Relaxed point defects in PbZrO3 (Pbam)

Each is one defect in a periodic cell, named by the atoms that it adds and removes. Nearby atoms may have rearranged, and its site needn't be the most stable one. Unless it was free, the lattice is the bulk crystal's, which may come from another functional.

Cr in place of one Zr atom (CrO48Pb16Zr15, charge +2), loosely relaxed in r2SCAN:
80
Lattice="-5.9167 0 8.221 5.9167 0 8.221 0 11.8255 0" pbc="T T T"
O 0.421 3.229 1.767
O -0.167 8.973 1.77
Cr 1.327 4.64 2.142
O 0.126 5.807 2.137
O 0.097 0.16 2.345
O 1.489 4.275 3.845
Pb 1.133 1.466 4.113
O -1.313 1.873 4.086
Pb -1.837 4.414 4.055
O -1.618 7.706 4.105
O 1.317 9.991 4.11
Pb 1.782 7.482 4.248
Pb -1.162 10.282 4.291
O 0.084 0.069 5.749
O -2.91 5.85 5.844
O 2.949 5.878 5.821
O 0.113 6.022 6.03
O -2.812 11.7 6.028
O 3.036 11.781 6.019
Zr -1.527 1.499 6.16
Zr 4.413 1.495 6.171
Zr -4.471 4.421 6.221
Zr 1.442 4.462 6.194
Zr -1.428 7.334 6.189
Zr -4.367 10.379 6.166
Zr 1.547 10.403 6.183
O 0.176 2.85 6.312
O 3.098 3.075 6.272
O -3.239 8.635 6.322
O 2.687 8.667 6.329
O -0.296 9.095 6.313
O -2.844 3.013 6.463
O -1.147 1.142 8.213
Pb 1.212 1.559 8.19
Pb 4.179 4.337 8.234
O 1.739 4.684 8.203
O 4.152 7.028 8.208
O -1.788 7.073 8.224
Pb 1.738 7.41 8.174
Pb -1.243 10.309 8.225
Pb 4.753 10.264 8.182
O -4.71 10.659 8.21
O 1.146 10.673 8.211
O 4.748 1.334 8.262
Pb -4.673 1.609 8.283
Pb -4.2 7.416 8.264
Pb -1.835 4.388 8.378
O -4.2 4.734 8.351
O 2.832 8.771 9.968
O -0.129 8.9 10.007
O 0.273 2.743 10.1
O 3.224 3.124 10.1
O -3.146 8.696 10.06
O -2.716 3.077 10.171
Zr -1.523 1.41 10.278
Zr 4.294 1.365 10.298
Zr 1.416 4.462 10.297
Zr -1.418 7.411 10.27
Zr 4.368 7.477 10.272
Zr -4.384 10.347 10.285
Zr 1.486 10.329 10.293
O 2.888 0.016 10.398
O -3.135 5.733 10.42
O -0.158 5.759 10.407
O -2.929 11.78 10.432
O 2.976 5.892 10.568
O -0.026 11.752 10.674
Pb -1.805 4.312 12.143
Pb 1.156 1.512 12.286
O -1.252 1.853 12.336
O -1.682 7.624 12.304
O 1.354 9.949 12.332
O 1.633 4.09 12.354
Pb -1.167 10.378 12.441
Pb 1.749 7.385 12.538
O 0.016 11.818 14.034
O 0.106 5.976 14.26
Zr -1.42 7.303 14.371
O 0.182 2.838 14.641
O -0.249 9.007 14.578

Cr in place of one Zr atom (CrO48Pb16Zr15, atomic moments summing to 1.8 μB), loosely relaxed in r2SCAN:
80
Lattice="-5.9167 0 8.221 5.9167 0 8.221 0 11.8255 0" pbc="T T T"
O -0.159 8.953 1.79
O 0.326 3.009 1.884
Zr -1.396 7.337 2.048
Cr 1.393 4.502 2.063
O 0.102 5.819 2.151
O 0.023 0.042 2.399
O 1.53 4.204 4.037
Pb 1.137 1.612 4.058
O -1.312 1.868 4.102
Pb -1.793 4.423 4.093
Pb 1.765 7.263 4.06
O -1.605 7.7 4.099
O 1.32 9.963 4.108
Pb -1.106 10.361 4.166
O -2.962 5.897 5.843
O 2.919 5.934 5.811
O 0.004 11.824 5.801
O 0.009 5.936 6.035
O -2.926 11.8 5.992
Zr 1.409 4.46 6.143
O 2.998 11.807 6.055
Zr -1.532 1.473 6.164
Zr 4.391 1.475 6.176
Zr -1.425 7.368 6.175
Zr -4.369 10.367 6.176
Zr 1.552 10.37 6.151
O 3.134 3.096 6.308
O -3.17 8.704 6.347
O 0.2 2.804 6.353
O -2.796 3.067 6.416
O -0.208 9.021 6.389
O 2.786 8.75 6.45
O -1.184 1.166 8.225
O 4.757 1.283 8.247
Pb 1.197 1.556 8.203
Pb 4.172 4.369 8.221
O 1.777 4.715 8.21
O 4.161 7.023 8.219
O -1.794 7.058 8.219
Pb 1.775 7.442 8.218
Pb -1.195 10.302 8.22
Pb 4.735 10.255 8.206
O -4.714 10.646 8.216
O 1.172 10.678 8.223
Pb -4.675 1.717 8.283
Pb -1.856 4.404 8.336
O -4.239 4.657 8.292
Pb -4.189 7.388 8.254
O -3.153 8.703 10.042
O 2.826 8.74 10.033
O -0.156 8.95 10.018
O 0.187 2.81 10.053
O 3.184 3.106 10.082
O -2.838 3.099 10.154
Zr 4.358 1.428 10.287
Zr -1.539 1.455 10.289
Zr 1.418 4.452 10.281
Zr -1.422 7.387 10.269
Zr 1.541 10.344 10.28
Zr -4.371 10.361 10.28
O 2.945 0.021 10.41
O -0.051 5.868 10.385
O -2.928 11.796 10.422
O -3.066 5.799 10.515
O 2.978 5.903 10.606
O -0.012 11.803 10.645
Pb -1.908 4.376 12.228
O -1.312 1.827 12.333
O 1.628 4.09 12.335
O -1.676 7.669 12.303
O 1.332 9.968 12.322
Pb 1.145 1.487 12.36
Pb 1.841 7.397 12.372
Pb -1.14 10.388 12.369
O -0.006 11.81 13.999
O 0.012 5.932 14.271
Zr 1.419 4.463 14.394
Zr -1.44 7.358 14.36
O 0.209 2.801 14.591
O -0.213 9.008 14.595

Cr in place of one Zr atom (CrO48Pb16Zr15, charge -2, atomic moments summing to 3.5 μB), loosely relaxed in r2SCAN:
80
Lattice="-5.9167 0 8.221 5.9167 0 8.221 0 11.8255 0" pbc="T T T"
O -0.208 9.045 1.79
O 0.235 2.768 1.914
Cr 1.424 4.424 2.063
Zr -1.455 7.414 2.065
O 0.013 6.109 2.243
O -0.014 11.821 2.418
Pb 1.171 1.676 3.912
Pb 1.642 7.186 3.969
O -1.325 1.829 4.11
O 1.61 4.121 4.12
Pb -1.749 4.499 4.052
O -1.664 7.771 4.123
O 1.292 9.98 4.108
Pb -1.145 10.416 4.095
O -2.956 5.891 5.767
O 2.9 5.965 5.841
O -0.051 11.759 5.835
O -2.966 0.004 6.001
O -0.032 5.898 5.974
O 2.984 11.815 6.037
Zr 1.54 10.374 6.127
Zr -1.512 1.462 6.153
Zr 4.387 1.479 6.163
Zr 1.426 4.457 6.163
Zr -1.45 7.381 6.191
Zr -4.361 10.343 6.202
O -3.154 8.716 6.332
O 0.192 2.81 6.409
O -2.78 3.056 6.408
O 3.148 3.093 6.388
O 2.82 8.798 6.488
O -0.149 8.952 6.452
O -1.149 1.117 8.219
O 4.744 1.2 8.219
Pb 1.246 1.552 8.18
Pb 4.189 4.427 8.236
O -4.171 4.672 8.214
O 1.801 4.744 8.228
O 4.14 7.022 8.219
O -1.799 7.06 8.221
Pb 1.754 7.477 8.175
Pb -1.18 10.278 8.183
Pb 4.701 10.286 8.189
O -4.72 10.692 8.219
O 1.16 10.714 8.22
Pb -4.671 1.679 8.293
Pb -1.824 4.347 8.293
Pb -4.241 7.195 8.449
O 0.261 2.764 10.031
O 2.753 8.769 9.975
O -0.18 8.982 10.005
O -2.623 3.065 10.111
O 3.18 3.122 10.053
O -3.157 8.724 10.073
Zr -1.479 1.398 10.271
Zr 4.385 1.481 10.262
Zr 1.419 4.445 10.281
Zr -1.425 7.385 10.286
Zr -4.382 10.35 10.271
Zr 1.536 10.373 10.276
O -2.965 0.002 10.42
O 2.956 0.012 10.415
O -0.067 5.845 10.389
O -3.054 5.942 10.537
O 2.947 5.917 10.651
O 0.012 11.79 10.694
Pb -1.912 4.335 12.136
O -1.297 1.835 12.334
O 1.628 4.059 12.32
O -1.577 7.697 12.319
O 1.328 9.97 12.33
Pb 1.19 1.484 12.392
Pb 1.803 7.431 12.417
Pb -1.124 10.334 12.4
O -0.011 11.802 13.992
O 0.021 5.931 14.297
Zr 1.429 4.447 14.375
Zr -1.454 7.356 14.353
O 0.213 2.793 14.591
O -0.215 9.021 14.595

Cr in place of one Zr atom (CrO48Pb16Zr15, charge -4, atomic moments summing to 3.4 μB), loosely relaxed in r2SCAN:
80
Lattice="-5.9167 0 8.221 5.9167 0 8.221 0 11.8255 0" pbc="T T T"
O -0.135 9.013 1.839
Cr 1.229 4.331 2.006
Zr -1.413 7.384 2.05
O 0.234 2.513 2.183
O 0.047 5.971 2.181
O -0.122 11.74 2.486
Pb 1.283 1.395 3.915
Pb -1.785 4.445 4.003
O 1.61 4.383 4.027
Pb 1.493 6.942 4
O -1.695 1.794 4.139
O -1.459 7.736 4.087
O 1.302 10.034 4.122
Pb -1.141 10.35 4.117
O -2.876 5.898 5.679
O 3.003 5.966 5.791
O -0.05 11.817 5.778
O 0.075 5.98 5.956
O -2.981 0.001 6.109
O 2.95 0.022 6.074
Zr 4.394 1.487 6.145
Zr 1.549 10.356 6.145
Zr -1.543 1.467 6.151
O 0.163 2.82 6.224
Zr 1.412 4.406 6.155
Zr -1.416 7.411 6.158
O -3.113 8.727 6.215
Zr -4.366 10.338 6.218
O 3.12 3.118 6.275
Zr -4.434 4.438 6.27
O -0.113 8.998 6.439
O -2.836 3.061 6.547
O 2.862 8.818 6.489
O -1.126 1.168 8.219
O 4.696 1.403 8.216
Pb 1.224 1.466 8.187
Pb 4.264 4.409 8.178
O 1.664 4.708 8.199
O 4.228 7.049 8.213
O -1.609 7.213 8.217
Pb 1.757 7.486 8.229
Pb 4.745 10.262 8.233
O -4.685 10.653 8.248
O 1.186 10.819 8.186
Pb -4.708 1.743 8.318
O -5.124 4.065 8.278
Pb -1.907 4.534 8.311
Pb -1.176 10.271 8.274
Pb -4.077 6.827 8.429
O 0.072 8.901 9.795
O 2.878 8.834 9.955
O -2.807 3.1 10.07
O 3.224 3.204 10.059
O 0.271 2.714 10.222
Zr 1.418 4.444 10.249
O -2.801 9.023 10.199
O 2.855 0.067 10.296
Zr -1.551 1.45 10.254
Zr 4.344 1.477 10.309
Zr -1.322 7.473 10.334
Zr -4.349 10.29 10.268
Zr 1.522 10.372 10.297
O -3.161 0.175 10.42
O 0.08 5.936 10.498
O -0.191 11.638 10.528
O 2.952 5.949 10.616
O -2.854 6.11 10.583
Pb -1.959 4.396 12.118
O -1.432 1.701 12.29
O 1.727 4.077 12.346
O 1.268 10.027 12.325
Pb 1.196 1.65 12.393
O -1.242 7.813 12.359
Pb -1.176 10.405 12.434
Pb 1.721 7.329 12.46
O -0.052 11.788 14.092
O 0.209 2.772 14.275
O 0.173 6.028 14.312
Zr -1.407 7.382 14.366
O -0.194 9.053 14.672

Cr in place of one Zr atom (CrO48Pb16Zr15, charge -3, atomic moments summing to 2.7 μB), loosely relaxed in r2SCAN:
80
Lattice="-5.9167 0 8.221 5.9167 0 8.221 0 11.8255 0" pbc="T T T"
O -0.174 9.034 1.859
Zr -1.364 7.353 2.039
Cr 1.386 4.336 2.076
O 0.206 2.78 2.227
O -0.002 5.814 2.224
O -0.062 0.012 2.44
Pb 1.197 1.496 4.004
Pb -1.732 4.413 3.952
O 1.676 4.369 4.045
Pb 1.606 6.959 4.02
O -1.494 7.768 4.06
O 1.306 10.041 4.109
Pb -1.106 10.341 4.104
O -1.606 1.778 4.15
O -2.864 5.918 5.6
O -0.013 0.015 5.783
O 2.966 5.958 5.839
O 0.083 5.98 5.925
O 2.953 0.031 6.076
Zr -1.4 7.404 6.124
Zr 1.546 10.359 6.139
O -2.95 11.796 6.111
Zr -1.541 1.457 6.173
Zr 4.409 1.475 6.165
O 0.189 2.808 6.218
O 3.16 3.15 6.217
Zr 1.42 4.414 6.209
Zr -4.395 4.462 6.243
O -3.14 8.692 6.237
Zr -4.354 10.331 6.211
O -0.154 9.035 6.379
O -2.845 3.031 6.538
O 2.845 8.813 6.513
O -1.124 1.162 8.233
Pb 1.21 1.462 8.222
O 4.685 1.471 8.234
Pb 4.364 4.366 8.248
O 1.672 4.677 8.217
O 4.223 7.052 8.221
O -1.596 7.224 8.187
Pb 4.746 10.233 8.211
O -4.711 10.626 8.231
O 1.162 10.759 8.206
Pb -4.679 1.803 8.315
O -4.982 4.139 8.344
Pb -1.886 4.557 8.272
Pb -4.1 6.934 8.283
Pb 1.792 7.478 8.26
Pb -1.196 10.226 8.271
O -0.036 8.907 9.947
O 2.862 8.822 9.966
O -2.905 3.102 10.064
O 3.219 3.204 10.113
O -2.916 8.911 10.13
O 0.27 2.714 10.218
O 2.851 0.103 10.304
Zr -1.559 1.461 10.257
Zr 4.364 1.475 10.319
Zr 1.403 4.448 10.268
Zr -1.405 7.404 10.304
Zr -4.34 10.299 10.257
Zr 1.523 10.371 10.294
O -3.079 0.112 10.417
O -3.047 5.943 10.365
O 0.01 5.906 10.476
O 2.939 5.977 10.591
O -0.156 11.706 10.57
O -1.424 1.799 12.298
O 1.69 4.09 12.344
Pb -1.886 4.309 12.311
O -1.478 7.694 12.333
O 1.3 10.041 12.323
Pb 1.178 1.657 12.387
Pb 1.79 7.346 12.394
Pb -1.136 10.38 12.414
O -0.054 11.798 14.062
O 0.211 2.793 14.343
O 0.135 6 14.318
Zr -1.419 7.37 14.36
O -0.225 9.053 14.59

Cr in place of one Zr atom (CrO48Pb16Zr15, charge -1, atomic moments summing to 2.7 μB), loosely relaxed in r2SCAN:
80
Lattice="-5.9167 0 8.221 5.9167 0 8.221 0 11.8255 0" pbc="T T T"
O -0.139 8.943 1.768
O 0.232 2.851 1.908
Cr 1.48 4.439 2.06
Zr -1.36 7.304 2.055
O 0.059 5.86 2.176
O -0.026 11.808 2.407
Pb 1.142 1.677 3.951
Pb -1.762 4.437 4.049
Pb 1.727 7.199 4.015
O -1.331 1.847 4.108
O 1.569 4.179 4.056
O -1.608 7.703 4.104
O 1.314 9.965 4.109
Pb -1.121 10.395 4.155
O -2.953 5.89 5.828
O 2.929 5.931 5.796
O -0.026 11.794 5.829
O 0.005 5.918 6.023
O -2.937 11.806 5.984
O 3 11.799 6.047
Zr 1.548 10.371 6.141
Zr -1.524 1.472 6.158
Zr 4.387 1.476 6.169
Zr 1.423 4.45 6.154
Zr -1.421 7.367 6.179
Zr -4.371 10.365 6.189
O 3.139 3.094 6.335
O -3.169 8.705 6.342
O 0.191 2.816 6.373
O -2.793 3.066 6.414
O -0.186 8.994 6.419
O 2.799 8.767 6.484
O -1.189 1.173 8.23
O 4.732 1.232 8.225
Pb 1.197 1.549 8.203
Pb 4.205 4.387 8.245
O 1.784 4.724 8.215
O -1.786 7.048 8.219
O 4.154 7.006 8.218
Pb 1.779 7.47 8.241
Pb -1.179 10.292 8.212
Pb 4.718 10.255 8.225
O -4.716 10.662 8.217
O 1.176 10.698 8.223
Pb -4.687 1.727 8.298
Pb -1.852 4.393 8.301
O -4.219 4.645 8.275
Pb -4.188 7.344 8.303
O 0.177 2.818 10.045
O -3.132 8.736 10.03
O 2.824 8.762 10.019
O -0.155 8.964 10.008
O -2.836 3.09 10.149
O 3.155 3.113 10.076
Zr -1.535 1.45 10.29
Zr 4.379 1.47 10.267
Zr 1.412 4.458 10.281
Zr -1.427 7.385 10.279
Zr -4.38 10.356 10.28
Zr 1.552 10.356 10.279
O -2.971 0.009 10.422
O 2.931 0.039 10.414
O -0.045 5.876 10.395
O -3.035 5.884 10.536
O 2.959 5.909 10.617
O -0.023 11.807 10.646
Pb -1.891 4.404 12.237
O -1.316 1.841 12.329
O 1.623 4.084 12.332
O -1.645 7.7 12.313
O 1.325 9.975 12.323
Pb 1.154 1.48 12.358
Pb 1.848 7.417 12.386
Pb -1.134 10.374 12.379
O -0.001 11.817 13.985
O 0.016 5.938 14.276
Zr 1.426 4.461 14.39
Zr -1.448 7.366 14.362
O 0.195 2.814 14.592
O -0.217 9.017 14.596

Cr in place of one Zr atom (CrO48Pb16Zr15, charge +1, atomic moments summing to 0.9 μB), loosely relaxed in r2SCAN:
80
Lattice="-5.9167 0 8.221 5.9167 0 8.221 0 11.8255 0" pbc="T T T"
O -0.133 8.913 1.769
O 0.347 3.016 1.933
Cr 1.298 4.597 2.07
O 0.1 5.736 2.131
O 0.032 0.053 2.368
O 1.532 4.227 3.923
Pb 1.141 1.617 3.978
Pb -1.833 4.409 4.029
O -1.328 1.854 4.093
O -1.639 7.672 4.102
O 1.332 9.958 4.112
Pb 1.792 7.453 4.219
Pb -1.142 10.37 4.271
O 0.064 0.039 5.779
O 2.984 5.852 5.839
O -2.913 5.835 5.881
O 0.12 6.035 6.033
O -2.803 11.699 6.003
Zr 1.423 4.453 6.113
O 3.091 11.723 6.054
Zr -1.519 1.504 6.165
Zr 4.411 1.493 6.166
Zr -1.425 7.344 6.179
Zr -4.356 10.402 6.164
Zr 1.549 10.413 6.165
O 0.154 2.855 6.332
O 3.068 3.037 6.299
O -3.251 8.628 6.316
O 2.678 8.647 6.321
O -0.28 9.073 6.325
O -2.87 2.997 6.456
O -1.146 1.127 8.213
O 4.741 1.3 8.248
Pb 1.213 1.582 8.171
Pb 4.137 4.355 8.189
O 1.735 4.689 8.184
O 4.148 7.02 8.208
O -1.779 7.099 8.216
Pb 1.715 7.407 8.151
Pb -1.218 10.312 8.214
Pb 4.772 10.298 8.195
O -4.684 10.568 8.208
O 1.166 10.654 8.212
Pb -4.657 1.788 8.311
Pb -4.193 7.487 8.277
Pb -1.856 4.425 8.416
O -4.288 4.542 8.399
O 2.837 8.772 9.972
O -0.125 8.903 10.013
O 0.252 2.755 10.081
O 3.188 3.115 10.094
O -3.142 8.699 10.063
O -2.75 3.038 10.159
Zr -1.52 1.409 10.276
Zr 4.329 1.404 10.276
Zr 1.411 4.466 10.267
Zr -1.427 7.407 10.269
Zr 4.359 7.479 10.265
Zr 1.502 10.343 10.29
Zr -4.383 10.364 10.292
O 2.907 0.03 10.395
O -3.091 5.726 10.417
O -0.142 5.781 10.358
O -2.932 11.78 10.424
O 2.983 5.871 10.555
O -0.005 11.757 10.664
Pb -1.886 4.378 12.138
Pb 1.151 1.514 12.276
O -1.271 1.805 12.331
O 1.623 4.105 12.346
O -1.67 7.617 12.309
O 1.365 9.938 12.329
Pb 1.75 7.412 12.543
Pb -1.159 10.377 12.451
O 0.039 11.818 14.023
O 0.118 5.995 14.29
Zr 1.441 4.426 14.4
Zr -1.425 7.317 14.383
O 0.157 2.85 14.611
O -0.258 9.023 14.558
